Relaxed structures from a DFT study of interstitial H near the interface of amorphous HfO2 on amorphous InGa3Zn2O8

They can include metastable forms and reference structures, such as a clean host or a free molecule. Learned potentials proposed many of the starting structures, and made any amorphous part.

A periodic cell (Ga30HHf40In10O160Zn20, net moment 1 μB), relaxed in HSE06:
261
Lattice="11 0 0 0 11 0 0 0 25.96" pbc="T T T"
O 6.305 8.387 0.009
Ga 0.878 4.845 0.183
O 0.64 1.327 0.377
Ga 1.819 9.341 0.561
O 4.52 5.749 0.732
O 4.3 10.984 0.657
O 0.562 8.024 0.814
O 10.284 5.833 0.946
O 3.465 8.46 0.906
Zn 4.765 1.889 0.989
In 9.742 2.436 1.095
O 7.715 9.957 1.321
Zn 7.291 0.849 1.711
O 1.838 5.495 1.674
O 7.192 5.856 1.713
Zn 7.088 7.962 1.787
In 9.784 9.812 1.843
O 1.03 10.352 1.938
Ga 1.399 1.284 2.13
O 6.221 2.617 2.144
Zn 5.712 4.577 2.088
Ga 4.506 9.774 2.091
O 3.151 2.018 2.18
Ga 0.519 6.758 2.267
O 9.041 7.779 2.349
O 0.586 3.014 2.391
In 3.472 6.763 2.447
O 9.348 0.862 2.472
O 8.902 3.722 2.548
Ga 8.903 5.608 2.539
Zn 2.624 3.834 2.697
O 5.222 8.077 2.861
O 5.774 0.051 2.983
O 1.724 7.847 3.142
O 4.229 4.91 3.367
O 10.601 5.781 3.549
O 3.339 10.168 3.461
Zn 7.555 2.875 3.625
Zn 4.044 1.008 3.706
Ga 1.51 9.655 3.723
Ga 0.163 4.056 3.885
O 10.287 9.645 3.982
O 1.172 0.751 4.069
O 8.193 6.049 4.303
In 10.088 0.794 4.503
In 9.043 7.959 4.494
Ga 6.746 10.655 4.469
O 1.896 4.26 4.561
Ga 5.443 7.882 4.708
O 7.093 8.89 4.677
O 8.026 0.968 4.939
O 3.47 6.896 4.877
O 10.241 2.96 5.036
O 6.604 3.575 5.094
Ga 3.454 5.054 5.152
O 3.687 1.96 5.279
Ga 7.218 5.198 5.562
O 1.605 9.305 5.573
O 5.903 6.45 5.717
O 5.87 0.249 5.968
In 1.897 1.267 6.013
Ga 2.751 8.028 6.109
Zn 5.068 2.909 6.174
O 4.561 8.703 6.317
O 9.722 7.907 6.449
O 10.803 0.337 6.549
Zn 0.008 9.328 6.674
Ga 7.459 1.113 6.763
Ga 10.428 3.403 6.805
O 4.072 4.539 6.822
Ga 4.726 10.389 7.088
O 1.037 2.649 7.312
O 7.937 5.188 7.283
O 10.524 5.151 7.283
O 3.014 0.017 7.375
Zn 5.641 7.246 7.41
O 6.325 2.325 7.575
O 9.084 2.329 7.589
Ga 9.109 6.621 7.615
O 2.022 7.447 7.688
O 8.31 10.772 7.787
Ga 9.927 0.64 8.207
O 7.392 7.657 8.217
Zn 0.9 5.916 8.268
O 5.777 10.396 8.575
In 7.676 3.615 8.708
O 0.383 9.848 8.653
Ga 4.197 4.69 8.753
Ga 7.433 9.423 8.837
O 4.524 6.683 8.882
Ga 2.184 10.373 8.895
Zn 1.748 2.689 9.023
O 3.752 2.898 9.127
Zn 5.51 1.504 9.165
O 10.176 6.915 9.204
Ga 2.825 7.415 9.42
O 5.987 4.655 9.53
O 2.348 5.492 9.575
O 3.436 9.199 9.559
O 1.95 0.811 9.97
O 9.922 1.006 10.043
Ga 10.701 8.726 10.007
O 7.172 2.073 10.122
O 8.921 9.353 10.119
In 6.32 6.644 10.168
O 8.811 4.183 10.483
O 6.395 8.833 10.463
O 1.319 7.868 10.575
O 4.823 0.695 10.735
Ga 9.529 5.882 10.675
Ga 4.84 9.88 10.667
O 1.09 3.193 10.752
Ga 8.315 0.935 10.993
In 3.362 2.052 11.139
Zn 0.512 0.504 11.177
O 8.133 6.891 11.158
Ga 1.825 4.864 11.386
Zn 7.273 3.467 11.669
O 3.503 4.064 11.674
O 10.958 5.371 11.673
Ga 7.916 8.83 11.664
O 0.082 9.641 11.824
O 5.169 6.613 11.89
In 10.331 3.131 12.069
O 7.635 10.71 12.177
O 4.469 9.355 12.372
O 8.441 2.067 12.503
Ga 4.765 5.006 12.542
Ga 1.131 8.078 12.47
O 2.074 6.368 12.782
O 2.929 1.075 12.898
O 0.124 1.311 12.915
O 6.07 3.843 13.058
Zn 5.674 8.051 13.166
O 1.236 3.796 13.333
O 10.582 7.469 13.395
O 7.576 8.276 13.355
Zn 10.387 10.448 13.451
Zn 3.411 10.28 13.577
O 9.625 4.253 13.742
Hf 0.186 5.565 13.838
O 2.116 8.651 14.027
Hf 7.423 0.826 14.066
Hf 1.781 2.098 14.123
O 4.239 5.265 14.329
Zn 8.962 7.606 14.507
Hf 3.142 6.933 14.663
O 8.874 10.696 14.699
O 5.733 1.86 14.901
O 4.912 7.901 14.941
O 0.311 10.511 15.143
Hf 5.355 3.815 15.175
O 6.173 10.472 15.237
O 8.554 2.132 15.302
O 1.603 5.734 15.306
O 3.08 10.804 15.418
O 3.173 2.864 15.466
O 7.07 4.899 15.613
O 10.007 5.933 15.586
Hf 8.933 4.139 15.705
O 0.683 1.928 15.806
Hf 9.975 0.817 16.084
O 8.022 7.881 16.156
Hf 1.566 9.413 16.161
Hf 4.745 0.585 16.271
Hf 6.186 8.725 16.367
O 2.711 7.663 16.58
O 10.972 8.065 16.789
O 10.956 4.026 16.948
Hf 0.604 6.133 17.024
Hf 1.895 2.968 17.166
O 5.313 3.951 17.178
O 4.756 9.758 17.485
O 9.945 10.378 17.537
O 5.485 7.151 17.563
O 6.055 1.151 17.714
O 8.444 4.277 17.677
Hf 6.799 5.527 17.833
Hf 9.095 8.47 17.807
O 3.525 1.769 17.851
O 9.584 1.831 17.864
O 2.104 10.094 17.901
O 2.136 4.828 17.979
O 7.348 9.565 18.026
Hf 3.679 8.07 18.423
O 1.077 1.77 18.626
O 8.202 6.794 18.702
Hf 10.084 3.631 18.84
Hf 5.282 2.764 18.857
O 10.753 5.738 18.877
O 1.698 7.533 19.037
Hf 10.162 0.449 19.24
Hf 2.688 0.471 19.331
Hf 6.557 10.99 19.344
O 6.129 4.673 19.499
O 3.838 6.369 19.627
H 5.648 8.21 19.65
O 10.123 8.383 19.587
O 6.97 2.064 19.86
Hf 1.791 5.626 19.898
O 4.671 0.911 20.001
O 3.381 9.432 20.041
O 8.875 4.484 20.223
O 0.815 10.739 20.189
O 8.466 10.797 20.159
O 0.745 3.906 20.306
O 4.181 3.409 20.45
Hf 9.454 6.454 20.431
O 9.902 2.081 20.455
Hf 0.934 8.737 20.536
O 6.226 9.797 21.027
O 2.379 1.584 21.144
Hf 4.731 5.3 21.183
Hf 7.623 3.297 21.302
O 0.408 6.754 21.277
O 8.088 7.672 21.34
Hf 0.585 2.319 21.522
O 2.668 5.582 21.733
Hf 4.402 9.04 21.849
Hf 8.196 9.608 21.856
Hf 4.213 1.995 22.027
O 6.621 4.904 22.018
O 5.31 7.175 22
O 10.328 9.451 21.977
O 2.319 8.414 22.105
O 9.117 5.656 22.44
O 6.224 2.15 22.52
O 4.226 10.949 22.526
O 4.23 3.963 22.91
Hf 7.255 6.664 22.945
O 8.689 2.82 22.955
O 0.47 3.474 23.136
Hf 1.654 6.75 23.066
O 0.457 0.936 23.237
O 7.271 8.688 23.518
O 8.733 10.742 23.527
Hf 10.731 10.149 23.784
Hf 9.652 4.382 23.89
O 3.177 1.696 24.034
O 0.373 8.191 23.979
O 4.297 8.911 24.005
Hf 7.103 2.201 24.411
O 3.127 6.356 24.397
O 0.331 5.78 24.506
O 5.813 5.965 24.476
Hf 3.939 10.844 24.558
O 6.091 0.296 24.682
Hf 1.275 2.185 24.667
O 8.528 6.517 24.708
Hf 4.151 4.486 24.787
O 1.927 10.273 24.959
O 8.04 3.909 25.086
Hf 7.529 9.959 25.159
O 5.423 3.004 25.406
Hf 10.22 7.345 25.395
Hf 4.654 7.456 25.358
O 10.684 3.492 25.538
O 2.342 3.823 25.47
O 9.641 9.396 25.534
Zn 7.229 5.482 25.811
O 8.212 1.276 25.893

A periodic cell (Ga30HHf40In10O160Zn20, charge -1), relaxed in HSE06:
261
Lattice="11 0 0 0 11 0 0 0 25.96" pbc="T T T"
O 6.317 8.389 0.024
Ga 0.893 4.838 0.177
O 0.643 1.304 0.355
Ga 1.836 9.312 0.547
O 4.316 10.96 0.634
O 4.539 5.726 0.731
O 0.597 7.982 0.801
O 3.486 8.438 0.887
Zn 4.768 1.864 0.954
O 10.293 5.82 0.958
In 9.734 2.425 1.069
O 7.723 9.945 1.347
Zn 7.29 0.84 1.716
O 1.85 5.472 1.678
O 7.205 5.839 1.712
Zn 7.098 7.94 1.784
In 9.792 9.805 1.842
O 1.041 10.328 1.924
Ga 1.403 1.266 2.104
O 6.215 2.603 2.143
Zn 5.712 4.563 2.068
Ga 4.521 9.757 2.067
O 3.157 1.998 2.162
Ga 0.534 6.74 2.268
O 9.056 7.764 2.349
O 0.595 2.993 2.382
In 3.49 6.746 2.413
O 9.365 0.858 2.465
O 8.915 3.707 2.545
Ga 8.92 5.596 2.531
Zn 2.635 3.813 2.688
O 5.229 8.061 2.857
O 5.779 0.038 2.981
O 1.742 7.831 3.136
O 4.235 4.897 3.365
O 3.354 10.152 3.444
Zn 7.554 2.873 3.61
O 10.616 5.764 3.554
Zn 4.053 0.996 3.686
Ga 1.53 9.642 3.71
Ga 0.171 4.035 3.872
O 10.29 9.636 3.98
O 1.183 0.733 4.057
O 8.206 6.035 4.299
In 10.097 0.785 4.492
In 9.048 7.949 4.489
Ga 6.754 10.64 4.464
O 1.905 4.233 4.556
Ga 5.44 7.867 4.703
O 7.096 8.875 4.678
O 8.034 0.952 4.933
O 3.478 6.886 4.88
O 10.251 2.946 5.031
O 6.615 3.563 5.091
Ga 3.456 5.044 5.141
O 3.699 1.941 5.268
Ga 7.228 5.189 5.557
O 1.614 9.294 5.562
O 5.913 6.439 5.715
O 5.879 0.239 5.963
In 1.905 1.259 6
Ga 2.758 8.018 6.107
Zn 5.073 2.901 6.164
O 4.567 8.695 6.315
O 9.734 7.896 6.442
O 10.812 0.329 6.542
Zn 0.017 9.321 6.664
Ga 7.466 1.105 6.755
Ga 10.436 3.396 6.798
O 4.075 4.53 6.813
Ga 4.733 10.382 7.084
O 1.046 2.642 7.302
O 10.534 5.142 7.282
O 7.949 5.179 7.276
O 3.02 0.008 7.367
Zn 5.653 7.239 7.407
O 6.332 2.318 7.566
O 9.091 2.321 7.583
Ga 9.114 6.617 7.613
O 2.024 7.444 7.685
O 8.318 10.764 7.778
Ga 9.934 0.63 8.201
O 7.405 7.653 8.201
Zn 0.901 5.914 8.275
O 0.388 9.839 8.645
O 5.785 10.39 8.569
In 7.681 3.611 8.705
Ga 4.196 4.689 8.745
Ga 7.441 9.415 8.831
O 4.528 6.684 8.875
Ga 2.188 10.37 8.891
Zn 1.746 2.687 9.017
O 3.751 2.898 9.118
Zn 5.51 1.512 9.158
O 10.183 6.908 9.201
Ga 2.83 7.413 9.417
O 5.987 4.657 9.508
O 2.355 5.488 9.571
O 3.441 9.198 9.56
O 1.944 0.811 9.955
O 9.922 0.998 10.035
Ga 10.706 8.725 10.007
O 7.17 2.076 10.118
O 8.924 9.346 10.11
In 6.316 6.635 10.174
O 6.401 8.823 10.449
O 8.806 4.182 10.474
O 1.326 7.861 10.568
O 4.81 0.697 10.713
Ga 9.533 5.875 10.675
Ga 4.854 9.883 10.661
O 1.108 3.189 10.754
Ga 8.316 0.939 10.99
In 3.355 2.061 11.133
O 8.136 6.887 11.144
Zn 0.517 0.503 11.176
Ga 1.832 4.864 11.396
Zn 7.283 3.474 11.678
O 3.516 4.071 11.672
O 10.958 5.356 11.671
Ga 7.92 8.831 11.659
O 0.081 9.636 11.806
O 5.175 6.615 11.897
In 10.349 3.124 12.098
O 7.621 10.711 12.161
O 4.514 9.376 12.373
O 8.446 2.069 12.497
Ga 1.138 8.071 12.464
Ga 4.762 5.014 12.565
O 2.073 6.354 12.779
O 2.924 1.069 12.874
O 0.126 1.295 12.915
O 6.072 3.846 13.061
Zn 5.692 8.054 13.18
O 1.231 3.777 13.342
O 7.599 8.266 13.347
O 10.588 7.469 13.38
Zn 10.377 10.432 13.441
Zn 3.415 10.277 13.561
O 9.627 4.258 13.748
Hf 0.189 5.566 13.844
O 2.138 8.659 13.988
Hf 7.402 0.833 14.07
Hf 1.8 2.078 14.142
O 4.246 5.282 14.348
Zn 8.97 7.6 14.532
Hf 3.135 6.956 14.687
O 8.858 10.708 14.674
O 5.72 1.864 14.919
O 4.908 7.911 14.941
O 0.284 10.496 15.133
Hf 5.36 3.823 15.193
O 8.537 2.144 15.288
O 1.598 5.736 15.309
O 6.161 10.473 15.257
O 3.047 10.86 15.379
O 3.172 2.89 15.455
O 7.076 4.904 15.625
O 9.998 5.971 15.574
Hf 8.947 4.153 15.722
O 0.679 1.93 15.81
Hf 9.959 0.826 16.066
O 8.007 7.925 16.162
Hf 1.568 9.458 16.183
Hf 4.724 0.575 16.287
Hf 6.151 8.719 16.404
O 2.673 7.684 16.582
O 10.952 8.108 16.802
O 10.957 4.072 16.92
Hf 0.631 6.201 17.033
Hf 1.881 3.016 17.158
O 5.321 3.94 17.192
O 4.644 9.734 17.445
O 9.823 10.414 17.523
O 5.48 7.119 17.562
O 6.019 1.107 17.745
O 8.454 4.29 17.683
O 9.589 1.876 17.827
Hf 9.067 8.492 17.829
O 1.872 10.348 17.847
O 3.498 1.805 17.857
Hf 6.805 5.523 17.863
O 2.127 4.851 17.991
O 7.271 9.536 18.079
Hf 3.748 8.026 18.535
O 1.026 1.941 18.677
O 8.208 6.802 18.708
Hf 10.118 3.659 18.835
Hf 5.273 2.743 18.864
O 10.764 5.761 18.867
O 1.725 7.543 19.033
Hf 10.108 0.487 19.219
Hf 2.607 0.545 19.347
Hf 6.532 10.959 19.407
O 6.15 4.642 19.52
O 10.151 8.414 19.578
O 3.828 6.289 19.651
O 6.959 2.033 19.861
Hf 1.784 5.639 19.921
H 5.109 8.445 19.853
O 4.633 0.881 20.009
O 3.08 9.54 20.031
O 8.881 4.516 20.21
O 8.473 10.78 20.158
O 0.727 10.852 20.233
O 9.829 2.119 20.445
O 0.698 3.958 20.373
Hf 9.48 6.483 20.43
O 4.202 3.387 20.467
Hf 0.98 8.807 20.534
O 2.356 1.649 21.158
Hf 4.745 5.279 21.222
O 6.293 9.941 21.21
Hf 7.652 3.291 21.265
O 0.434 6.797 21.268
O 8.098 7.692 21.335
Hf 0.538 2.314 21.516
Hf 4.427 9.03 21.69
O 2.669 5.566 21.757
Hf 8.227 9.623 21.894
Hf 4.213 1.973 22.028
O 6.652 4.884 22.032
O 5.332 7.148 22.028
O 10.369 9.465 22.003
O 2.351 8.398 22.108
O 9.154 5.672 22.429
O 6.228 2.142 22.512
O 4.148 10.923 22.48
O 8.691 2.832 22.949
O 4.244 3.957 22.923
Hf 7.278 6.658 22.928
O 0.461 3.462 23.146
Hf 1.67 6.757 23.061
O 0.472 0.932 23.238
O 7.388 8.65 23.579
O 8.764 10.763 23.562
Hf 10.761 10.149 23.806
Hf 9.652 4.392 23.898
O 3.195 1.681 24.042
O 0.373 8.179 23.989
O 4.367 8.891 23.956
Hf 7.112 2.18 24.385
O 3.138 6.349 24.409
O 0.348 5.772 24.516
O 5.84 5.952 24.485
Hf 3.956 10.8 24.505
O 6.095 0.276 24.648
Hf 1.292 2.186 24.652
O 8.565 6.424 24.709
Hf 4.164 4.481 24.797
O 1.941 10.233 24.942
O 8.068 3.853 25.122
Hf 7.548 9.965 25.18
Hf 4.683 7.46 25.312
O 5.441 2.992 25.4
Hf 10.224 7.332 25.397
O 10.699 3.486 25.541
O 2.359 3.812 25.478
O 9.659 9.382 25.566
Zn 7.238 5.435 25.812
O 8.2 1.234 25.896
